Relaxed structures: Ti2AgAl3

In Ti2AgAl3, every Ag atom was replaced by Co, Ir or Pt. Each began in the structure of Ti2AgAl3, and the atoms and the lattice relaxed within its symmetry.

Ti2AgAl3 (R-3m), spin-polarized, relaxed in TM (VASP):
{"group": "R-3m", "cell": {"a": 5.179, "c": 12.379}, "sites": [["Ag", "3a", 0, 0, 0], ["Al", "9d", 0, 0.5, 0.5], ["Ti", "6c", 0, 0, 0.378]]}

Ti2CoAl3 (R-3m), relaxed in TM (VASP):
{"group": "R-3m", "cell": {"a": 5.048, "c": 11.797}, "sites": [["Al", "9d", 0, 0.5, 0.5], ["Co", "3a", 0, 0, 0], ["Ti", "6c", 0, 0, 0.373]]}

Ti2CoAl3 (R-3m), relaxed in HSE06 (our DFT code):
{"group": "R-3m", "cell": {"a": 5.066, "c": 11.72}, "sites": [["Al", "9d", 0, 0.5, 0.5], ["Co", "3a", 0, 0, 0], ["Ti", "6c", 0, 0, 0.374]]}

Ti2IrAl3 (R-3m), relaxed in PBEsol (our DFT code):
{"group": "R-3m", "cell": {"a": 5.089, "c": 12.216}, "sites": [["Al", "9d", 0, 0.5, 0.5], ["Ir", "3a", 0, 0, 0], ["Ti", "6c", 0, 0, 0.3704]]}

Ti2IrAl3 (R-3m), relaxed in TM (VASP):
{"group": "R-3m", "cell": {"a": 5.083, "c": 12.249}, "sites": [["Al", "9d", 0, 0.5, 0.5], ["Ir", "3a", 0, 0, 0], ["Ti", "6c", 0, 0, 0.3708]]}

Ti2IrAl3 (R-3m), relaxed in HSE06 (our DFT code):
{"group": "R-3m", "cell": {"a": 5.097, "c": 12.212}, "sites": [["Al", "9d", 0, 0.5, 0.5], ["Ir", "3a", 0, 0, 0], ["Ti", "6c", 0, 0, 0.3712]]}

Ti2PtAl3 (R-3m), relaxed in TM (VASP):
{"group": "R-3m", "cell": {"a": 5.12, "c": 12.221}, "sites": [["Al", "9d", 0, 0.5, 0.5], ["Pt", "3a", 0, 0, 0], ["Ti", "6c", 0, 0, 0.3738]]}

Ti2CoAl3 (R-3m), held on the lattice of Ti2AgAl3, relaxed in r2SCAN (our DFT code):
{"group": "R-3m", "cell": {"a": 5.232, "c": 12.337}, "sites": [["Al", "9d", 0, 0.5, 0.5], ["Co", "3a", 0, 0, 0], ["Ti", "6c", 0, 0, 0.3722]]}

Ti2CoAl3 (R-3m), held on the lattice of Ti2AgAl3, relaxed in PBEsol (our DFT code):
{"group": "R-3m", "cell": {"a": 5.183, "c": 12.331}, "sites": [["Al", "9d", 0, 0.5, 0.5], ["Co", "3a", 0, 0, 0], ["Ti", "6c", 0, 0, 0.3712]]}

Ti2CoAl3 (R-3m), held on the lattice of Ti2AgAl3, relaxed in TM (VASP):
{"group": "R-3m", "cell": {"a": 5.179, "c": 12.38}, "sites": [["Al", "9d", 0, 0.5, 0.5], ["Co", "3a", 0, 0, 0], ["Ti", "6c", 0, 0, 0.3712]]}

Ti2CoAl3 (R-3m), held on the lattice of Ti2AgAl3, relaxed in HSE06 (our DFT code):
{"group": "R-3m", "cell": {"a": 5.24, "c": 12.31}, "sites": [["Al", "9d", 0, 0.5, 0.5], ["Co", "3a", 0, 0, 0], ["Ti", "6c", 0, 0, 0.3734]]}
